Relaxed point defects in AgLiAl2Zn4O8 (P21/c)

Each is one defect in a periodic cell, named by the atoms that it adds and removes. Nearby atoms may have rearranged, and its site needn't be the most stable one. Unless it was free, the lattice is the bulk crystal's, which may come from another functional.

One interstitial O atom (Ag8Al16Li8O65Zn32, charge -1, atomic moments summing to 1 μB), relaxed in r2SCAN:
129
Lattice="0 10.4689 0 -0.0532 0 10.8945 13.1617 0 -0.0174" pbc="T T T"
O 6.544 5.184 0.027
O 8.318 1.411 0.691
O 1.609 1.55 0.693
O 1.527 6.798 0.705
O 8.414 6.841 0.682
Li 1.688 3.669 0.845
Li 1.604 8.904 0.84
Al 11.627 4.273 0.93
Al 11.621 9.529 0.94
O 11.572 0.832 0.959
Ag 8.224 4.127 0.98
Al 4.961 4.232 0.97
O 11.56 6.042 0.959
Al 4.793 9.369 1.046
Ag 8.159 9.344 1.063
O 4.91 0.645 1.291
O 4.709 5.961 1.423
Zn 6.609 6.68 1.611
Zn 6.623 1.495 1.728
Zn 3.292 1.652 1.748
Zn 9.959 1.607 1.785
Zn -0.009 1.69 1.797
O 3.43 3.609 1.793
O 10.238 3.59 1.811
O 13.077 3.703 1.764
Zn 3.103 6.861 1.846
Zn 9.985 6.894 1.792
Zn 13.087 6.938 1.806
O 3.289 8.852 1.807
O 13.074 8.953 1.768
O 6.142 8.62 1.889
O 10.295 8.86 1.877
O 6.198 3.387 1.963
O 7.007 6.039 3.481
O 7.003 0.797 3.558
O 2.876 0.989 3.582
Zn 0.063 4.318 3.633
Zn 3.253 4.261 3.623
O 9.827 6.208 3.646
Zn 0.015 9.549 3.648
O 9.82 0.988 3.654
O 0.072 1.095 3.663
Zn 6.555 4.132 3.741
Zn 9.917 4.212 3.67
O 2.833 6.205 3.679
O 0.048 6.339 3.689
Zn 6.533 9.346 3.69
Zn 3.181 9.507 3.665
Zn 9.907 9.455 3.694
O 8.281 3.301 4.223
O 8.257 8.528 4.185
Ag 4.987 1.548 4.327
Ag 5.001 6.755 4.279
Al 8.337 1.544 4.427
Al 8.327 6.769 4.383
Al 1.529 1.675 4.485
O 1.619 3.445 4.464
Al 1.487 6.914 4.545
O 1.574 8.684 4.489
Li 11.53 1.04 4.593
Li 11.509 6.254 4.615
O 11.59 4.128 4.688
O 4.84 9.272 4.734
O 11.563 9.399 4.748
O 4.872 4.056 4.783
O 1.544 1.069 6.131
O 8.23 6.416 6.115
O 8.264 1.188 6.158
O 1.517 6.345 6.2
Al 11.617 3.557 6.342
Li 1.6 4.215 6.267
Li 1.576 9.43 6.29
O 11.53 1.786 6.396
O 11.492 7.025 6.416
Al 11.58 8.797 6.394
Al 4.777 3.696 6.512
Al 4.769 8.915 6.464
Ag 8.1 3.707 6.61
Ag 8.117 8.925 6.557
O 4.849 1.936 6.702
O 4.832 7.161 6.678
Zn 13.095 0.926 7.234
Zn 3.198 1.008 7.185
Zn 9.927 0.963 7.222
Zn 6.569 1.118 7.203
O 13.056 4.131 7.198
O 3.277 4.262 7.244
O 10.269 4.262 7.21
Zn 9.863 6.21 7.249
Zn 3.189 6.257 7.222
Zn 6.55 6.326 7.169
O 13.035 9.377 7.219
O 3.284 9.474 7.232
Zn 13.046 6.151 7.254
O 10.232 9.48 7.298
O 6.103 9.664 7.336
O 6.099 4.419 7.419
O 2.797 1.604 8.994
O 6.964 1.841 9.002
Zn 9.993 3.605 9.041
O 6.911 7.056 8.956
O 0.024 1.514 9.118
O 9.814 1.612 9.081
Zn 0.013 3.53 9.082
Zn 3.108 3.57 9.093
O 0.025 6.771 9.121
O 2.862 6.881 9.078
O 9.699 6.866 9.085
Zn -0.043 8.785 9.101
Zn 9.828 8.828 9.132
Zn 3.148 8.864 9.103
Zn 6.487 8.957 9.16
Zn 6.488 3.776 9.289
O 8.392 4.511 9.491
O 8.2 9.812 9.599
Ag 4.929 1.117 9.828
Al 8.312 1.09 9.841
Al 1.481 0.941 9.944
O 1.538 4.43 9.926
Al 8.191 6.242 9.902
Ag 4.868 6.332 9.923
O 1.534 9.637 9.93
Li 11.499 1.565 10.048
Al 1.474 6.198 9.957
Li 11.431 6.807 10.04
O 4.67 3.576 10.208
O 11.572 3.671 10.182
O 11.502 8.926 10.189
O 4.793 9.047 10.197

One interstitial Ag atom (Ag9Al16Li8O64Zn32, charge +1), relaxed in r2SCAN:
129
Lattice="0 10.4689 0 -0.0532 0 10.8945 13.1617 0 -0.0174" pbc="T T T"
Li 1.966 3.187 0.37
O 1.594 6.946 0.614
O 1.587 1.4 0.706
O 8.284 1.416 0.683
O 8.276 6.666 0.668
Li 1.614 8.985 0.822
O 11.52 0.835 0.94
Al 11.561 4.269 0.939
O 11.542 6.048 0.95
Al 11.593 9.54 0.915
Al 4.819 4.16 1.01
Al 4.83 9.433 1.005
Ag 8.136 4.159 1.083
Ag 8.173 9.385 1.102
O 4.913 0.71 1.223
O 4.866 5.916 1.243
Zn 6.619 1.539 1.716
Zn 6.6 6.762 1.692
Zn 3.324 6.978 1.741
Zn 3.239 1.494 1.807
Zn 9.924 1.639 1.776
Zn 13.114 1.612 1.79
O 3.348 3.518 1.77
O 10.205 3.601 1.833
O 12.937 3.599 1.839
Ag 1.493 4.999 1.751
Zn 9.916 6.866 1.756
Zn 12.992 7.062 1.785
O 10.275 8.815 1.832
O 3.333 8.922 1.793
O 13.064 9.012 1.758
O 6.151 3.448 1.893
O 6.147 8.673 1.882
O 6.971 0.829 3.533
O 6.957 6.078 3.521
O 2.834 6.197 3.536
O 2.859 0.972 3.636
O 9.795 0.984 3.633
O 9.784 6.222 3.614
O 0.023 6.323 3.645
O 0.053 1.092 3.69
Zn 3.229 4.202 3.71
Zn 6.554 4.158 3.7
Zn 9.861 4.229 3.662
Zn 13.081 4.241 3.74
Zn 6.541 9.38 3.698
Zn 3.189 9.485 3.692
Zn 9.901 9.457 3.656
Zn 0.003 9.553 3.666
O 8.233 3.303 4.19
O 8.247 8.548 4.168
Ag 4.943 6.777 4.305
Ag 4.98 1.5 4.353
Al 8.319 1.55 4.406
Al 8.312 6.796 4.389
Al 1.5 1.663 4.522
O 1.576 3.441 4.471
Al 1.486 6.898 4.473
O 1.577 8.665 4.462
Li 11.491 1.04 4.603
Li 11.469 6.294 4.588
O 4.87 4.036 4.73
O 4.853 9.266 4.728
O 11.541 9.398 4.723
O 11.477 4.179 4.772
O 8.245 1.204 6.137
O 1.53 6.291 6.111
O 8.249 6.436 6.118
O 1.536 1.092 6.173
Li 1.574 4.198 6.285
Li 1.582 9.441 6.286
O 11.497 1.805 6.41
Al 11.555 3.574 6.414
O 11.5 7.041 6.386
Al 11.576 8.813 6.373
Al 4.794 3.687 6.459
Al 4.784 8.928 6.463
Ag 8.146 8.945 6.544
Ag 8.146 3.706 6.561
O 4.842 1.938 6.71
O 4.854 7.171 6.665
Zn 3.193 6.269 7.14
Zn 6.566 6.331 7.142
Zn 13.059 0.937 7.237
Zn 3.188 1.027 7.224
Zn 9.895 0.989 7.225
Zn 6.563 1.092 7.164
O 13.032 4.148 7.202
O 3.298 4.27 7.179
Zn 9.897 6.236 7.211
Zn 13.062 6.167 7.198
O 13.033 9.391 7.191
O 3.304 9.504 7.224
O 10.227 4.283 7.319
O 6.124 4.415 7.339
O 10.237 9.508 7.286
O 6.13 9.645 7.333
O 6.933 1.787 8.988
Zn 3.201 3.649 9.011
O 2.847 6.884 8.972
O 6.937 7.026 8.966
O 0.02 1.542 9.125
O 9.765 1.646 9.083
O 2.798 1.696 9.06
Zn -0.026 3.568 9.082
Zn 9.868 3.638 9.133
O 0.014 6.757 9.08
O 9.767 6.878 9.074
Zn -0.039 8.77 9.06
Zn 3.181 8.833 9.078
Zn 6.515 8.944 9.15
Zn 9.877 8.872 9.112
Zn 6.509 3.704 9.152
O 8.21 4.553 9.625
O 8.221 9.782 9.625
Ag 4.906 1.092 9.735
Ag 4.93 6.326 9.743
Al 8.291 1.067 9.847
Al 8.289 6.309 9.832
Al 1.464 0.901 9.906
O 1.583 4.449 9.894
Al 1.491 6.238 9.878
O 1.553 9.618 9.859
Li 11.47 1.593 10.035
Li 11.474 6.798 10.019
O 11.528 3.699 10.182
O 4.801 3.826 10.171
O 11.527 8.921 10.174
O 4.82 9.054 10.176

One interstitial Zn atom (Ag8Al16Li8O64Zn33, charge +2), relaxed in r2SCAN:
129
Lattice="0 10.4689 0 -0.0532 0 10.8945 13.1617 0 -0.0174" pbc="T T T"
O 8.302 1.435 0.71
O 1.53 1.56 0.707
O 8.275 6.671 0.715
O 1.572 6.793 0.723
Li 1.626 3.684 0.87
Li 1.638 8.906 0.878
Al 11.623 9.536 0.936
Al 4.798 4.177 1.038
Al 11.62 4.333 0.997
O 11.541 6.091 0.964
Al 4.804 9.422 1.046
O 11.538 0.865 1.061
Ag 8.148 9.391 1.15
O 4.875 0.712 1.227
Ag 8.155 4.186 1.168
O 4.873 5.933 1.247
Zn 6.576 1.547 1.72
Zn 3.224 1.616 1.744
Zn 6.574 6.777 1.739
O 3.319 3.607 1.803
O 13.069 3.727 1.786
Zn 3.229 6.852 1.786
Zn 9.923 6.888 1.791
Zn 13.124 6.942 1.811
O 3.33 8.847 1.816
O 10.274 8.847 1.82
O 13.068 8.965 1.756
Zn 0.011 1.727 1.919
Zn 9.863 1.674 1.884
O 6.15 3.46 1.907
O 10.272 3.606 1.855
O 6.151 8.697 1.916
O 6.96 0.844 3.532
O 2.86 0.975 3.561
O 6.971 6.083 3.56
O 2.85 6.219 3.608
O 9.792 0.985 3.698
O 0.06 1.09 3.735
Zn 6.521 4.165 3.729
Zn 0.029 4.336 3.68
Zn 3.198 4.268 3.663
Zn 9.898 4.262 3.692
O 0.047 6.349 3.69
O 9.804 6.255 3.657
Zn 6.521 9.395 3.74
Zn 0.02 9.54 3.655
Zn 3.191 9.49 3.68
Zn 9.912 9.453 3.676
O 8.252 3.324 4.181
O 8.251 8.576 4.212
Ag 4.943 1.548 4.339
Ag 4.947 6.778 4.338
Al 8.289 1.57 4.411
Al 8.316 6.819 4.418
Al 1.55 1.682 4.488
O 1.591 3.451 4.48
Al 1.51 6.918 4.514
O 1.576 8.691 4.507
Li 11.505 1.05 4.615
Li 11.508 6.332 4.607
O 11.551 4.173 4.741
O 4.842 4.045 4.756
O 4.84 9.293 4.765
O 11.555 9.413 4.763
O 1.627 1.094 6.136
O 8.206 1.224 6.142
O 1.541 6.331 6.168
O 8.258 6.48 6.158
Li 1.623 4.224 6.276
Li 1.606 9.444 6.318
Al 11.587 3.597 6.385
Al 11.601 8.846 6.413
O 11.51 1.818 6.462
Al 4.78 3.71 6.489
Ag 8.132 3.773 6.521
O 11.524 7.079 6.458
Al 4.784 8.926 6.491
Ag 8.194 8.964 6.582
O 4.861 1.958 6.726
O 4.849 7.175 6.717
Zn 0.037 1.086 7.138
Zn 9.827 1.063 7.142
Zn 3.249 1.016 7.243
Zn 6.538 1.088 7.198
O 13.056 4.136 7.21
Zn 13.095 6.17 7.229
Zn 3.196 6.271 7.227
Zn 6.557 6.345 7.178
Zn 9.9 6.256 7.218
O 3.302 4.279 7.258
O 10.252 4.296 7.3
O 3.31 9.5 7.272
O 12.992 9.499 7.331
O 6.137 4.426 7.356
O 6.148 9.638 7.351
O 10.312 9.594 7.404
Li 11.647 10.369 8.59
O 2.738 1.682 9.022
O 6.985 1.811 8.991
O 6.957 7.04 8.998
O 13.084 1.48 9.125
O 9.831 1.628 9.122
Zn 0.034 3.627 9.079
Zn 3.174 3.619 9.108
Zn 9.818 3.707 9.088
O 0.019 6.707 9.149
O 9.781 6.834 9.126
O 2.814 6.902 9.056
Zn 0.12 8.649 9.146
Zn 3.192 8.85 9.131
Zn 6.483 3.715 9.172
Zn 9.778 8.776 9.174
Zn 6.489 8.949 9.178
O 8.214 9.792 9.648
O 8.199 4.545 9.67
Ag 4.899 1.12 9.764
Ag 4.929 6.341 9.787
Al 8.29 1.068 9.884
Al 8.27 6.297 9.888
Al 1.461 0.946 9.969
O 1.563 4.412 9.955
Al 1.506 6.181 9.984
Li 11.477 6.624 10.01
O 1.568 9.652 9.952
O 11.542 9.182 10.093
O 11.524 3.742 10.197
O 4.809 3.804 10.202
O 4.824 9.082 10.206
Zn 11.458 1.747 10.258

One interstitial Al atom (Ag8Al17Li8O64Zn32, charge +3), loosely relaxed in r2SCAN:
129
Lattice="0 10.4689 0 -0.0532 0 10.8945 13.1617 0 -0.0174" pbc="T T T"
O 1.671 1.546 0.633
O 8.11 1.506 0.582
O 8.316 6.614 0.681
O 1.55 6.813 0.688
Li 1.718 8.803 0.734
Li 1.514 3.522 0.853
Al 11.619 4.25 0.917
Al 4.805 4.215 0.993
O 11.551 6.018 1.011
Al 4.828 9.402 1.006
Al 11.631 9.658 1.019
Ag 8.194 4.147 1.057
Ag 8.26 9.346 1.066
O 4.887 5.965 1.217
O 4.883 0.683 1.273
O 11.56 0.977 1.308
Zn 9.646 1.44 1.607
Zn 3.333 1.699 1.72
Zn 3.236 6.834 1.746
Zn 6.6 6.791 1.686
Zn 13.146 6.878 1.749
Zn 6.522 1.591 1.752
O 3.315 3.65 1.767
Zn 9.933 6.898 1.757
O 3.35 8.82 1.776
O 0.027 9.206 1.835
O 6.152 3.503 1.883
O 6.213 8.717 1.857
O 10.363 8.839 1.921
Zn 0.695 0.678 1.966
O 10.398 3.38 1.955
O 12.916 3.558 1.953
Al 11.737 2.358 2.85
O 2.455 0.893 3.345
O 7.111 0.838 3.479
O 6.988 6.106 3.515
O 9.996 1.156 3.604
Zn 3.212 4.253 3.64
O 2.83 6.197 3.566
Zn 3.177 9.5 3.616
O 12.968 1.28 3.673
Zn 6.517 4.199 3.701
Zn 9.81 4.341 3.677
Zn 0.126 4.493 3.695
O 9.828 6.265 3.653
O 0.027 6.451 3.69
Zn 6.536 9.419 3.688
Zn 9.859 9.526 3.688
Zn 13.097 9.237 3.783
O 8.243 3.355 4.143
Ag 4.901 1.5 4.249
O 8.258 8.589 4.17
Ag 4.952 6.766 4.288
Al 8.402 1.618 4.383
O 11.572 3.599 4.426
Al 8.312 6.836 4.408
Al 1.388 1.727 4.5
O 1.585 3.479 4.475
Li 11.466 6.73 4.528
Al 1.558 6.904 4.539
O 1.61 8.671 4.512
O 4.84 3.97 4.697
O 4.825 9.404 4.698
O 11.496 9.298 4.788
Li 11.489 0.77 4.888
O 1.504 1.06 6.1
O 8.325 1.206 6.091
O 8.257 6.459 6.128
O 1.548 6.288 6.161
Al 11.589 3.451 6.262
Li 1.617 4.207 6.3
Li 1.599 9.42 6.325
Al 4.771 3.668 6.445
O 11.512 7.009 6.414
Al 4.774 8.955 6.427
O 11.516 1.706 6.482
Al 11.572 8.769 6.49
O 4.845 1.902 6.584
Ag 8.1 3.713 6.558
O 4.843 7.19 6.607
Ag 8.16 8.926 6.598
Zn 6.574 1.087 7.055
O 13.006 4.124 7.086
O 10.254 4.231 7.125
Zn 6.547 6.344 7.135
Zn 3.192 1.023 7.151
O 3.31 4.255 7.231
Zn 13.079 6.143 7.238
Zn 9.899 6.197 7.212
Zn 3.223 6.251 7.212
O 13.047 9.361 7.237
O 3.302 9.502 7.218
Zn 13.11 0.9 7.294
Zn 9.886 0.964 7.291
O 6.114 4.42 7.299
O 6.139 9.646 7.294
O 10.235 9.486 7.354
O 6.921 1.805 8.864
O 2.842 1.674 8.963
Zn -0.02 3.563 9.005
Zn 9.892 3.635 9.008
O 2.822 6.885 9.035
O 6.961 7.026 8.963
O 0.036 1.558 9.135
O 9.773 1.647 9.133
Zn 3.152 3.629 9.103
Zn 6.497 3.723 9.128
O 0.002 6.77 9.123
O 9.806 6.873 9.087
Zn -0.022 8.788 9.139
Zn 3.179 8.846 9.073
Zn 6.496 8.944 9.12
Zn 9.895 8.875 9.193
O 8.247 4.536 9.597
O 8.208 9.786 9.648
Ag 4.931 1.089 9.73
Ag 4.937 6.339 9.718
Al 8.229 1.083 9.768
Al 8.309 6.295 9.822
Al 1.525 0.964 9.877
O 1.511 4.411 9.926
Al 1.472 6.185 9.925
O 1.57 9.66 9.903
Li 11.48 6.666 10.015
Li 11.52 1.63 10.086
O 11.518 3.749 10.148
O 4.82 3.827 10.167
O 4.824 9.081 10.165
O 11.544 9.127 10.256

O in place of one Li atom (Ag8Al16Li7O65Zn32, charge -1), loosely relaxed in r2SCAN:
128
Lattice="0 10.4689 0 -0.0532 0 10.8945 13.1617 0 -0.0174" pbc="T T T"
O 8.236 1.411 0.643
O 1.615 1.542 0.715
O 8.272 6.643 0.693
O 1.591 6.779 0.715
O 11.579 0.801 0.884
Li 1.62 3.637 0.856
Al 11.638 4.267 0.932
O 11.561 6.037 0.934
Li 1.624 8.885 0.854
Al 11.635 9.494 0.895
Al 4.804 4.175 1.031
Al 4.819 9.411 1.047
Ag 8.189 9.363 1.081
Ag 8.171 4.168 1.152
O 4.901 0.694 1.271
O 4.881 5.93 1.251
Zn 9.969 1.668 1.533
Zn 6.592 6.775 1.727
O 13.073 8.925 1.741
Zn 6.616 1.534 1.768
Zn 3.236 1.599 1.797
Zn 13.116 1.665 1.791
O 3.332 3.604 1.803
O 10.277 3.577 1.828
O 13.075 3.69 1.781
Zn 3.227 6.841 1.776
Zn 9.948 6.8 1.776
Zn 13.113 6.92 1.792
O 3.342 8.841 1.811
O 10.279 8.766 1.763
O 6.15 3.45 1.895
O 6.174 8.696 1.909
O 9.624 0.772 3.282
O 6.947 6.07 3.541
O 7.006 0.846 3.587
O 0.202 1.029 3.592
O 2.959 1.004 3.647
O 9.799 6.134 3.622
O 2.86 6.203 3.595
Zn 10.004 9.297 3.64
Zn -0.007 9.575 3.647
Zn 9.986 4.05 3.744
Zn 3.169 4.248 3.665
Zn 6.488 4.156 3.726
Zn 0.002 4.282 3.675
O 0.073 6.31 3.659
Zn 6.583 9.395 3.734
Zn 3.203 9.505 3.677
O 8.284 8.495 4.142
O 8.177 3.338 4.179
Ag 4.941 6.781 4.321
Ag 5.036 1.535 4.356
Al 8.398 1.593 4.441
O 10.262 1.672 4.363
Al 8.337 6.738 4.385
Al 1.545 1.652 4.502
O 1.591 3.429 4.497
Al 1.51 6.91 4.489
O 1.605 8.678 4.46
Li 11.517 6.352 4.601
O 11.587 9.053 4.648
O 4.876 9.254 4.749
O 4.814 4.06 4.762
O 11.599 4.253 4.819
O 1.565 6.34 6.146
O 8.259 6.439 6.129
O 1.577 1.059 6.153
O 8.214 1.171 6.157
Li 1.596 4.21 6.294
Li 1.598 9.431 6.266
Al 11.607 8.781 6.367
Al 11.63 3.621 6.451
Al 4.771 3.689 6.488
O 11.525 7.016 6.485
Al 4.785 8.904 6.48
Ag 8.14 8.963 6.496
Ag 8.194 3.71 6.553
O 4.837 1.938 6.716
O 11.566 1.909 6.714
O 4.861 7.153 6.712
Zn 9.939 1.011 7.142
Zn 6.58 6.312 7.149
Zn 13.11 0.929 7.224
Zn 3.197 1.009 7.225
Zn 6.542 1.081 7.153
Zn 9.903 6.242 7.237
Zn 3.195 6.258 7.214
O 13.058 9.378 7.187
O 3.308 9.475 7.249
O 10.251 9.508 7.234
O 13.097 4.207 7.259
O 3.302 4.263 7.266
O 10.249 4.314 7.325
O 6.142 4.396 7.335
Zn 13.115 6.193 7.258
O 6.128 9.627 7.35
O 6.924 1.792 8.964
O 6.949 7.005 8.979
O 0.09 1.518 9.135
O 2.87 1.642 9.058
O 9.755 1.617 9.081
Zn 0.011 3.522 9.099
Zn 3.164 3.603 9.123
Zn 9.892 3.602 9.116
O 0.057 6.79 9.141
O 2.846 6.875 9.052
O 9.767 6.892 9.101
Zn 0.019 8.802 9.076
Zn 3.183 8.829 9.116
Zn 9.89 8.888 9.071
Zn 6.522 3.711 9.161
Zn 6.506 8.922 9.162
O 8.236 4.537 9.643
O 8.216 9.768 9.598
Ag 4.95 1.091 9.808
Al 8.271 1.053 9.81
Ag 4.942 6.313 9.769
Al 8.3 6.293 9.856
O 1.59 9.644 9.936
Al 1.524 0.948 9.966
Li 11.515 1.533 9.952
O 1.571 4.416 9.951
Al 1.496 6.188 9.963
Li 11.493 6.833 10.03
O 11.539 8.94 10.128
O 11.541 3.66 10.184
O 4.83 3.825 10.193
O 4.832 9.044 10.21

O in place of one Ag atom (Ag7Al16Li8O65Zn32, charge -1), loosely relaxed in r2SCAN:
128
Lattice="0 10.4689 0 -0.0532 0 10.8945 13.1617 0 -0.0174" pbc="T T T"
O 8.276 1.409 0.662
O 1.577 1.545 0.715
O 8.287 6.655 0.686
O 1.573 6.782 0.709
Li 1.632 3.636 0.844
Al 11.631 4.281 0.934
Li 1.621 8.894 0.854
Al 11.611 9.522 0.949
O 11.53 0.825 0.977
Al 4.801 4.168 1.027
O 11.545 6.055 0.962
Al 4.792 9.387 1.001
Ag 8.182 4.162 1.139
Ag 8.157 9.371 1.09
O 4.85 0.675 1.192
O 4.87 5.923 1.238
Zn 6.533 1.547 1.567
Zn 6.592 6.719 1.737
Zn 3.236 1.599 1.826
Zn 9.91 1.624 1.8
Zn 13.119 1.681 1.801
O 3.332 3.598 1.801
O 10.286 3.577 1.829
O 13.081 3.709 1.765
Zn 3.221 6.833 1.791
Zn 9.94 6.876 1.775
Zn 13.113 6.93 1.792
O 3.33 8.826 1.798
O 13.064 8.948 1.773
O 6.164 3.437 1.864
O 6.151 8.653 1.854
O 10.258 8.833 1.85
O 7.025 0.709 3.355
O 6.995 5.954 3.516
O 2.83 0.972 3.592
Zn 0.041 4.315 3.645
O 2.854 6.187 3.598
O 9.825 6.235 3.638
O 9.724 0.976 3.657
O 0.023 1.103 3.691
Zn 3.208 4.213 3.68
Zn 9.962 4.237 3.659
O 0.06 6.333 3.67
Zn 6.445 9.275 3.713
Zn 9.861 9.456 3.687
Zn 0.014 9.554 3.658
Zn 3.201 9.551 3.666
Zn 6.492 3.948 3.772
O 8.199 8.499 4.141
O 8.345 3.348 4.184
O 6.329 1.613 4.413
Ag 5.005 6.681 4.373
Al 8.309 6.739 4.382
Al 8.244 1.599 4.458
Al 1.512 1.659 4.496
O 1.579 3.435 4.487
Al 1.521 6.907 4.494
O 1.584 8.679 4.469
Li 11.47 1.048 4.594
Li 11.526 6.289 4.599
O 11.586 4.182 4.743
O 4.818 9.167 4.729
O 11.531 9.39 4.732
O 4.824 4.134 4.774
O 1.547 6.326 6.149
O 8.26 6.438 6.129
O 1.536 1.071 6.15
O 8.343 1.165 6.175
Li 1.598 4.201 6.286
Li 1.596 9.44 6.274
O 11.54 1.809 6.406
Al 11.608 3.58 6.388
O 11.521 7.034 6.411
Al 11.597 8.805 6.384
Al 4.762 3.671 6.465
Ag 8.134 3.711 6.548
Al 4.773 8.914 6.471
Ag 8.172 8.959 6.513
O 4.83 1.96 6.798
O 4.851 7.17 6.751
Zn 6.548 1.115 7.015
Zn 13.099 0.936 7.243
Zn 3.2 1.031 7.177
Zn 9.961 0.982 7.243
O 13.055 4.157 7.223
Zn 9.911 6.221 7.216
Zn 13.096 6.175 7.239
Zn 3.194 6.25 7.216
Zn 6.566 6.315 7.156
O 13.051 9.38 7.212
O 3.297 9.494 7.236
O 3.291 4.267 7.254
O 10.251 4.265 7.289
O 6.125 4.407 7.334
O 10.262 9.487 7.31
O 6.142 9.648 7.298
O 6.97 1.776 8.926
O 2.821 1.638 9.041
O 2.824 6.891 9.045
O 6.96 7.03 8.975
O 0.027 1.527 9.131
O 9.802 1.638 9.099
Zn 0.008 3.546 9.098
Zn 3.171 3.587 9.099
Zn 9.884 3.638 9.122
Zn 6.504 3.68 9.139
O 0.031 6.765 9.126
O 9.782 6.859 9.088
Zn -0.011 8.785 9.096
Zn 3.151 8.847 9.094
Zn 9.885 8.857 9.13
Zn 6.506 8.953 9.118
O 8.219 4.538 9.631
O 8.228 9.774 9.616
Ag 4.956 1.079 9.702
Al 8.303 1.063 9.818
Ag 4.938 6.323 9.765
Al 8.295 6.294 9.849
O 1.568 4.417 9.933
O 1.552 9.651 9.934
Al 1.485 0.957 9.961
Al 1.487 6.19 9.955
Li 11.49 6.804 10.047
Li 11.49 1.593 10.066
O 11.539 3.707 10.174
O 4.825 3.818 10.187
O 11.529 8.924 10.194
O 4.819 9.038 10.162

O in place of one Ag atom (Ag7Al16Li8O65Zn32, charge -3), loosely relaxed in r2SCAN:
128
Lattice="0 10.4689 0 -0.0532 0 10.8945 13.1617 0 -0.0174" pbc="T T T"
O 8.257 1.526 0.642
O 1.589 1.528 0.732
O 8.279 6.655 0.698
O 1.558 6.807 0.695
Li 1.636 3.614 0.839
O 11.527 0.834 0.945
Al 11.634 4.303 0.906
O 11.546 6.077 0.94
Li 1.598 8.919 0.854
Al 4.787 4.167 0.998
Ag 8.051 9.389 1.016
Al 11.576 9.53 0.951
Al 4.799 9.367 1.053
Ag 8.183 4.088 1.157
O 4.824 5.924 1.206
O 4.903 0.648 1.285
O 13.088 3.719 1.738
Zn 9.862 1.617 1.796
Zn 13.093 1.681 1.798
O 6.165 3.483 1.776
O 3.322 3.588 1.791
O 10.309 3.594 1.786
Zn 6.591 6.638 1.782
Zn 3.22 6.871 1.778
Zn 9.919 6.891 1.814
Zn 13.094 6.955 1.782
O 3.282 8.861 1.803
O 13.051 8.967 1.762
Zn 3.274 1.585 1.852
O 6.06 8.522 1.923
O 10.247 8.833 1.857
Zn 6.527 1.498 2.09
O 7.75 0.142 3.089
O 6.995 5.841 3.54
O 2.848 0.968 3.62
Zn 0.07 4.327 3.618
O 9.852 6.137 3.626
O 2.832 6.225 3.574
Zn 9.654 9.63 3.609
Zn 13.108 9.552 3.645
O 0.046 1.106 3.684
O 9.916 1.195 3.698
Zn 10.052 4.126 3.657
Zn 3.215 4.248 3.655
O 0.053 6.351 3.656
Zn 6.538 9.281 3.74
Zn 3.222 9.548 3.688
Zn 6.484 3.852 3.805
O 6.402 1.913 4.075
Al 8.169 1.55 4.298
O 8.474 3.367 4.308
O 8.249 8.322 4.251
Al 8.336 6.584 4.41
Ag 5.034 6.703 4.381
Al 1.521 1.661 4.499
O 1.594 3.437 4.471
Al 1.508 6.933 4.481
O 1.56 8.703 4.467
Li 11.506 1.061 4.616
Li 11.512 6.277 4.587
O 4.854 9.155 4.737
O 11.462 9.414 4.704
O 11.672 4.19 4.76
O 4.75 4.288 4.814
O 8.249 1.064 6.063
O 1.532 6.343 6.137
O 1.516 1.087 6.164
O 8.255 6.3 6.164
Li 1.586 4.214 6.261
Al 11.538 8.823 6.348
Li 1.564 9.457 6.268
O 11.523 1.812 6.443
Al 11.61 3.579 6.393
O 11.503 7.045 6.404
Ag 8.069 8.961 6.44
Al 4.734 3.694 6.454
Ag 8.065 3.663 6.509
Al 4.77 8.927 6.484
O 4.788 1.978 6.77
O 4.842 7.189 6.791
Zn 6.523 1.165 6.975
Zn 3.193 1.031 7.19
Zn 9.854 1.001 7.158
O 13.066 4.162 7.225
Zn 3.188 6.249 7.202
Zn 9.901 6.211 7.23
Zn 13.073 6.183 7.226
Zn 6.564 6.319 7.167
O 13.005 9.382 7.196
O 3.27 9.493 7.226
Zn 13.068 0.931 7.255
O 3.247 4.269 7.255
O 10.267 4.273 7.292
O 10.213 9.499 7.29
O 6.092 9.692 7.346
O 6.073 4.424 7.365
O 6.94 1.794 8.894
O 9.762 1.647 9.045
O 2.804 6.898 9.032
O 6.956 7.066 8.985
O 0.028 1.533 9.142
O 2.826 1.625 9.057
Zn -0.008 3.554 9.093
Zn 3.139 3.582 9.084
Zn 9.851 3.637 9.098
O 0.015 6.774 9.115
O 9.767 6.883 9.092
Zn -0.041 8.798 9.084
Zn 3.153 8.854 9.097
Zn 9.857 8.888 9.109
Zn 6.485 8.988 9.149
Zn 6.486 3.692 9.153
O 8.202 4.566 9.594
O 8.212 9.815 9.61
Al 8.268 1.113 9.835
Ag 4.943 6.345 9.771
Ag 4.984 1.139 9.861
O 1.548 4.427 9.939
Al 1.471 6.201 9.948
Al 8.285 6.31 9.864
O 1.533 9.649 9.919
Al 1.482 0.954 9.972
Li 11.451 1.596 10.043
Li 11.463 6.843 10.048
O 11.526 3.717 10.149
O 4.772 3.839 10.151
O 11.509 8.938 10.185
O 4.79 9.056 10.195
